Relaxed surfaces of BaCe2O4 (Pnma)

Miller indices refer to the conventional cell with roughly a = 10.7 Å, b = 3.6 Å, c = 12.6 Å. A slab's termination, or an adsorbate's site, needn't be the most stable one. Unless it was free, the lattice is the bulk crystal's, which may come from another functional.

A (001) slab with H2O added as an adsorbate (Ba8Ce16H2O33, net moment 15.9 μB), relaxed in RPBE with the first 40 atoms held:
59
Lattice="7.3361 0 0 0 10.8525 0 0 0 27.6482" pbc="T T F"
O 0.917 5.482 7.03
O 4.585 5.482 7.03
Ba 0.917 7.968 7.592
Ba 4.585 7.968 7.592
Ce 0.917 0.828 8.044
Ce 4.585 0.828 8.044
O 2.751 2.235 7.951
O 6.419 2.235 7.951
Ce 2.751 4.62 8.019
Ce 6.419 4.62 8.019
O 2.751 10.005 8.346
O 6.419 10.005 8.346
O 2.751 6.798 9.282
O 6.419 6.798 9.282
O 0.917 4.216 9.824
O 4.585 4.216 9.824
O 0.917 0.683 10.293
O 4.585 0.683 10.293
Ce 2.751 9.914 10.812
Ce 6.419 9.914 10.812
Ce 0.917 6.259 10.913
Ce 4.585 6.259 10.913
Ba 2.751 2.692 11.131
Ba 6.419 2.692 11.131
O 0.917 8.568 11.618
O 4.585 8.568 11.618
O 2.751 5.666 12.268
O 6.419 5.666 12.268
O 2.751 0.24 12.88
O 6.419 0.24 12.88
O 0.917 3.142 13.53
O 4.585 3.142 13.53
Ba 2.751 8.118 14.018
Ba 6.419 8.118 14.018
Ce 0.917 0.833 14.235
Ce 4.585 0.833 14.235
Ce 2.751 4.488 14.336
Ce 6.419 4.488 14.336
O 0.917 6.109 14.855
O 4.585 6.109 14.855
O 0.932 9.644 15.337
O 4.57 9.644 15.337
O 2.751 1.366 15.874
O 6.419 1.353 15.882
O 6.419 4.584 16.783
O 2.751 4.579 16.85
Ce 0.909 6.256 17.102
Ce 4.593 6.256 17.102
Ce 2.751 10.025 17.094
Ce 6.419 10.046 17.147
O 2.751 7.66 17.199
O 6.419 7.668 17.169
Ba 0.924 2.558 17.569
Ba 4.578 2.558 17.569
O 0.912 0.007 18.188
O 4.591 0.007 18.188
H 1.991 0.814 19.56
H 3.511 0.814 19.56
O 2.751 1.417 19.775

A (001) slab with H2O added as an adsorbate (Ba8Ce16H2O33, net moment 15.8 μB), relaxed in RPBE with the first 40 atoms held:
59
Lattice="7.3361 0 0 0 10.8525 0 0 0 27.6482" pbc="T T F"
O 0.917 5.482 7.03
O 4.585 5.482 7.03
Ba 0.917 7.968 7.592
Ba 4.585 7.968 7.592
Ce 0.917 0.828 8.044
Ce 4.585 0.828 8.044
O 2.751 2.235 7.951
O 6.419 2.235 7.951
Ce 2.751 4.62 8.019
Ce 6.419 4.62 8.019
O 2.751 10.005 8.346
O 6.419 10.005 8.346
O 2.751 6.798 9.282
O 6.419 6.798 9.282
O 0.917 4.216 9.824
O 4.585 4.216 9.824
O 0.917 0.683 10.293
O 4.585 0.683 10.293
Ce 2.751 9.914 10.812
Ce 6.419 9.914 10.812
Ce 0.917 6.259 10.913
Ce 4.585 6.259 10.913
Ba 2.751 2.692 11.131
Ba 6.419 2.692 11.131
O 0.917 8.568 11.618
O 4.585 8.568 11.618
O 2.751 5.666 12.268
O 6.419 5.666 12.268
O 2.751 0.24 12.88
O 6.419 0.24 12.88
O 0.917 3.142 13.53
O 4.585 3.142 13.53
Ba 2.751 8.118 14.018
Ba 6.419 8.118 14.018
Ce 0.917 0.833 14.235
Ce 4.585 0.833 14.235
Ce 2.751 4.488 14.336
Ce 6.419 4.488 14.336
O 0.917 6.109 14.855
O 4.585 6.109 14.855
O 0.917 9.666 15.317
O 4.585 9.661 15.334
O 2.762 1.368 15.881
O 6.408 1.368 15.881
O 2.76 4.578 16.814
O 6.41 4.578 16.814
Ce 0.917 6.242 17.09
Ce 4.585 6.295 17.11
O 2.727 7.665 17.061
O 6.443 7.665 17.061
Ce 2.742 10.043 17.115
Ce 6.428 10.043 17.115
Ba 0.917 2.542 17.555
Ba 4.585 2.55 17.553
O 0.917 0.044 18.116
O 4.585 0.03 18.189
H 4.585 9.568 19.476
O 4.585 8.629 19.807
H 4.585 8.687 20.774

A (001) slab with H2O added as an adsorbate (Ba8Ce16H2O33, net moment 15.7 μB), relaxed in RPBE with the first 40 atoms held:
59
Lattice="7.3361 0 0 0 10.8525 0 0 0 27.6482" pbc="T T F"
O 0.917 5.482 7.03
O 4.585 5.482 7.03
Ba 0.917 7.968 7.592
Ba 4.585 7.968 7.592
Ce 0.917 0.828 8.044
Ce 4.585 0.828 8.044
O 2.751 2.235 7.951
O 6.419 2.235 7.951
Ce 2.751 4.62 8.019
Ce 6.419 4.62 8.019
O 2.751 10.005 8.346
O 6.419 10.005 8.346
O 2.751 6.798 9.282
O 6.419 6.798 9.282
O 0.917 4.216 9.824
O 4.585 4.216 9.824
O 0.917 0.683 10.293
O 4.585 0.683 10.293
Ce 2.751 9.914 10.812
Ce 6.419 9.914 10.812
Ce 0.917 6.259 10.913
Ce 4.585 6.259 10.913
Ba 2.751 2.692 11.131
Ba 6.419 2.692 11.131
O 0.917 8.568 11.618
O 4.585 8.568 11.618
O 2.751 5.666 12.268
O 6.419 5.666 12.268
O 2.751 0.24 12.88
O 6.419 0.24 12.88
O 0.917 3.142 13.53
O 4.585 3.142 13.53
Ba 2.751 8.118 14.018
Ba 6.419 8.118 14.018
Ce 0.917 0.833 14.235
Ce 4.585 0.833 14.235
Ce 2.751 4.488 14.336
Ce 6.419 4.488 14.336
O 0.917 6.109 14.855
O 4.585 6.109 14.855
O 0.917 9.643 15.324
O 4.585 9.641 15.326
O 2.761 1.367 15.86
O 6.409 1.366 15.86
O 2.747 4.572 16.783
O 6.424 4.572 16.782
Ce 0.917 6.247 17.111
Ce 4.585 6.256 17.122
Ce 2.752 10.047 17.127
Ce 6.418 10.047 17.127
O 2.753 7.659 17.203
O 6.418 7.659 17.206
Ba 0.918 2.549 17.552
Ba 4.585 2.553 17.574
O 0.917 0.053 18.112
O 4.585 0.054 18.121
O 4.58 4.846 19.626
H 3.791 4.914 20.209
H 5.367 4.91 20.214
